Relaxed surfaces of Ni2SiGe (Pmc21)

Miller indices refer to the conventional cell with roughly a = 3.4 Å, b = 5.7 Å, c = 5.2 Å. A slab's termination, or an adsorbate's site, needn't be the most stable one. Unless it was free, the lattice is the bulk crystal's, which may come from another functional.

A (110) slab (6 Ge, 12 Ni and 6 Si atoms), relaxed in RPBE:
24
Lattice="5.3275 0 0 0 6.7392 0 0 0 21.886" pbc="T T F"
Ge 3.567 1.49 6.952
Si 4.363 4.774 7.266
Ni 2.686 6.184 7.9
Ni 5.305 2.775 8.037
Ni 5.281 0.102 8.057
Ni 2.763 3.423 8.293
Si 1.67 1.43 8.875
Ge 1.01 4.846 8.912
Ge 3.718 6.687 9.946
Si 4.336 3.303 10.049
Ni 0.063 1.336 10.825
Ni 2.661 4.691 10.787
Ni 2.726 1.892 11.061
Ni 5.324 5.276 11.099
Si 1.673 6.665 11.837
Ge 1.055 3.28 11.94
Si 4.334 1.798 13.011
Ge 3.674 5.121 12.974
Ni 0.1 6.544 13.593
Ni 2.642 0.453 13.849
Ni 2.617 3.126 13.829
Ni 0.022 3.783 13.986
Si 1.7 5.193 14.62
Ge 0.903 1.738 14.934

A (110) slab with H added as an adsorbate (12 Ge, 1 H, 24 Ni and 12 Si atoms), relaxed in RPBE with the first 24 atoms held:
49
Lattice="5.3275 6.7392 0 -5.3275 6.7392 0 0 0 21.886" pbc="T T F"
Ge -1.76 8.229 5.702
Ge 3.567 8.229 5.702
Si -0.964 4.774 6.016
Si -0.964 11.513 6.016
Ni -2.641 6.184 6.65
Ni 2.686 6.184 6.65
Ni -0.047 0.102 6.807
Ni -0.022 2.775 6.787
Ni -0.047 6.841 6.807
Ni -0.022 9.515 6.787
Ni -2.564 3.423 7.043
Ni -2.564 10.162 7.043
Si -3.657 8.169 7.625
Si 1.67 8.169 7.625
Ge 1.01 4.846 7.662
Ge 1.01 11.585 7.662
Ge -1.609 6.687 8.696
Ge 3.718 6.687 8.696
Si -0.991 3.303 8.799
Si -0.991 10.042 8.799
Ni -2.667 4.691 9.537
Ni 2.661 4.691 9.537
Ni 0.063 1.336 9.575
Ni 0.063 8.075 9.575
Ni -2.599 8.633 9.817
Ni 2.731 8.626 9.815
Ni -0.007 12.014 9.839
Ni -0.008 5.273 9.853
Si -3.659 6.666 10.559
Si 1.669 6.659 10.586
Ge 1.051 3.284 10.686
Ge 1.05 10.016 10.67
Ge 3.693 5.142 11.728
Si -0.978 1.782 11.759
Ge -1.68 5.136 11.763
Si -0.969 8.562 11.76
Ni 0.091 6.554 12.339
Ni 0.136 13.284 12.373
Ni -2.677 7.223 12.53
Ni 2.626 9.855 12.523
Ni 2.638 7.197 12.594
Ni -2.704 9.883 12.556
Ni 0.017 3.785 12.727
Ni 0.039 10.537 12.718
Si 1.692 5.201 13.347
Si -3.624 5.186 13.478
Ge 0.923 1.739 13.658
Ge 0.921 8.514 13.668
H -3.174 5.285 14.914

A (110) slab with H added as an adsorbate (12 Ge, 1 H, 24 Ni and 12 Si atoms), relaxed in RPBE with the first 24 atoms held:
49
Lattice="5.3275 6.7392 0 -5.3275 6.7392 0 0 0 21.886" pbc="T T F"
Ge -1.76 8.229 5.702
Ge 3.567 8.229 5.702
Si -0.964 4.774 6.016
Si -0.964 11.513 6.016
Ni -2.641 6.184 6.65
Ni 2.686 6.184 6.65
Ni -0.047 0.102 6.807
Ni -0.022 2.775 6.787
Ni -0.047 6.841 6.807
Ni -0.022 9.515 6.787
Ni -2.564 3.423 7.043
Ni -2.564 10.162 7.043
Si -3.657 8.169 7.625
Si 1.67 8.169 7.625
Ge 1.01 4.846 7.662
Ge 1.01 11.585 7.662
Ge -1.609 6.687 8.696
Ge 3.718 6.687 8.696
Si -0.991 3.303 8.799
Si -0.991 10.042 8.799
Ni -2.667 4.691 9.537
Ni 2.661 4.691 9.537
Ni 0.063 1.336 9.575
Ni 0.063 8.075 9.575
Ni -2.594 8.625 9.828
Ni 2.721 8.627 9.805
Ni -0.003 5.277 9.853
Ni -0.011 12.005 9.856
Si -3.652 6.652 10.572
Si 1.672 6.667 10.598
Ge 1.055 3.286 10.661
Ge 1.063 10.015 10.703
Ge -1.674 5.121 11.733
Ge 3.656 5.111 11.736
Si -0.995 1.801 11.791
Si -1 8.537 11.765
Ni 0.09 6.539 12.348
Ni 0.092 13.276 12.32
Ni -2.681 7.173 12.596
Ni 2.64 7.187 12.611
Ni -2.726 9.87 12.608
Ni 2.614 9.864 12.602
Ni 0.025 3.795 12.699
Ni 0.016 10.518 12.743
Si -3.645 5.202 13.383
Si 1.692 5.19 13.385
Ge 0.939 1.71 13.633
Ge 0.897 8.47 13.69
H 0.474 1.633 15.119

A (110) slab with S added as an adsorbate (12 Ge, 24 Ni, 1 S and 12 Si atoms), relaxed in RPBE with the first 24 atoms held:
49
Lattice="5.3275 6.7392 0 -5.3275 6.7392 0 0 0 21.886" pbc="T T F"
Ge -1.76 8.229 5.702
Ge 3.567 8.229 5.702
Si -0.964 4.774 6.016
Si -0.964 11.513 6.016
Ni -2.641 6.184 6.65
Ni 2.686 6.184 6.65
Ni -0.047 0.102 6.807
Ni -0.022 2.775 6.787
Ni -0.047 6.841 6.807
Ni -0.022 9.515 6.787
Ni -2.564 3.423 7.043
Ni -2.564 10.162 7.043
Si -3.657 8.169 7.625
Si 1.67 8.169 7.625
Ge 1.01 4.846 7.662
Ge 1.01 11.585 7.662
Ge -1.609 6.687 8.696
Ge 3.718 6.687 8.696
Si -0.991 3.303 8.799
Si -0.991 10.042 8.799
Ni -2.667 4.691 9.537
Ni 2.661 4.691 9.537
Ni 0.063 1.336 9.575
Ni 0.063 8.075 9.575
Ni -0.006 5.278 9.823
Ni -2.605 8.649 9.812
Ni 2.715 8.642 9.778
Ni -0.003 12.007 9.83
Si -3.629 6.662 10.553
Si 1.681 6.662 10.561
Ge 1.033 3.293 10.704
Ge 1.059 10.019 10.702
Si -1.03 1.836 11.74
Ge -1.652 5.122 11.737
Ge 3.676 5.128 11.717
Si -0.975 8.588 11.754
Ni 0.091 13.324 12.219
Ni 0.103 6.573 12.286
Ni -2.63 7.217 12.557
Ni 2.63 7.216 12.573
Ni -2.728 9.89 12.57
Ni 2.611 9.915 12.632
Ni 0.01 3.775 12.772
Ni 0.03 10.545 12.754
Si 1.681 5.215 13.323
Si -3.695 5.271 13.432
Ge 0.911 1.632 13.683
Ge 0.901 8.494 13.658
S -2.896 6.578 14.923

A (110) slab with S added as an adsorbate (12 Ge, 24 Ni, 1 S and 12 Si atoms), relaxed in RPBE with the first 24 atoms held:
49
Lattice="5.3275 6.7392 0 -5.3275 6.7392 0 0 0 21.886" pbc="T T F"
Ge -1.76 8.229 5.702
Ge 3.567 8.229 5.702
Si -0.964 4.774 6.016
Si -0.964 11.513 6.016
Ni -2.641 6.184 6.65
Ni 2.686 6.184 6.65
Ni -0.047 0.102 6.807
Ni -0.022 2.775 6.787
Ni -0.047 6.841 6.807
Ni -0.022 9.515 6.787
Ni -2.564 3.423 7.043
Ni -2.564 10.162 7.043
Si -3.657 8.169 7.625
Si 1.67 8.169 7.625
Ge 1.01 4.846 7.662
Ge 1.01 11.585 7.662
Ge -1.609 6.687 8.696
Ge 3.718 6.687 8.696
Si -0.991 3.303 8.799
Si -0.991 10.042 8.799
Ni -2.667 4.691 9.537
Ni 2.661 4.691 9.537
Ni 0.063 1.336 9.575
Ni 0.063 8.075 9.575
Ni 0.012 5.274 9.822
Ni -2.597 8.609 9.833
Ni 2.732 8.628 9.845
Ni 0.011 12.024 9.837
Si 1.669 6.668 10.582
Ge 1.056 3.269 10.681
Si -3.694 6.663 10.665
Ge 1.05 10.037 10.739
Ge -1.616 5.088 11.689
Ge 3.709 5.082 11.658
Si -0.93 1.747 11.793
Si -0.957 8.496 11.772
Ni 0.131 6.506 12.348
Ni -2.67 9.836 12.529
Ni 0.084 13.214 12.531
Ni -2.641 7.127 12.631
Ni 2.688 7.148 12.57
Ni 2.67 9.848 12.59
Ni 0.057 3.75 12.742
Ni 0.002 10.471 12.823
Si 1.75 5.154 13.344
Si -3.454 5.128 13.585
Ge 1.001 1.726 13.689
Ge 0.994 8.433 13.665
S -0.041 11.951 14.567

A (110) slab with S added as an adsorbate (12 Ge, 24 Ni, 1 S and 12 Si atoms), relaxed in RPBE with the first 24 atoms held:
49
Lattice="5.3275 6.7392 0 -5.3275 6.7392 0 0 0 21.886" pbc="T T F"
Ge -1.76 8.229 5.702
Ge 3.567 8.229 5.702
Si -0.964 4.774 6.016
Si -0.964 11.513 6.016
Ni -2.641 6.184 6.65
Ni 2.686 6.184 6.65
Ni -0.047 0.102 6.807
Ni -0.022 2.775 6.787
Ni -0.047 6.841 6.807
Ni -0.022 9.515 6.787
Ni -2.564 3.423 7.043
Ni -2.564 10.162 7.043
Si -3.657 8.169 7.625
Si 1.67 8.169 7.625
Ge 1.01 4.846 7.662
Ge 1.01 11.585 7.662
Ge -1.609 6.687 8.696
Ge 3.718 6.687 8.696
Si -0.991 3.303 8.799
Si -0.991 10.042 8.799
Ni -2.667 4.691 9.537
Ni 2.661 4.691 9.537
Ni 0.063 1.336 9.575
Ni 0.063 8.075 9.575
Ni -0.002 5.249 9.846
Ni -2.61 8.631 9.8
Ni 2.71 8.628 9.785
Ni -0.002 12.02 9.864
Si 1.666 6.651 10.586
Si -3.66 6.682 10.66
Ge 1.055 10.028 10.688
Ge 1.094 3.274 10.761
Si -1.018 1.763 11.72
Ge -1.654 5.075 11.721
Ge 3.66 5.093 11.748
Si -1.01 8.493 11.684
Ni 0.082 6.513 12.324
Ni 0.068 13.272 12.423
Ni 2.622 7.156 12.599
Ni 2.591 9.826 12.574
Ni -2.65 7.125 12.71
Ni -2.66 9.836 12.729
Ni -0.011 10.454 12.735
Ni -0.006 3.73 12.767
Si -3.676 5.133 13.322
Si 1.655 5.155 13.383
Ge 0.877 8.418 13.67
Ge 0.666 1.7 13.947
S -2.404 8.46 14.519
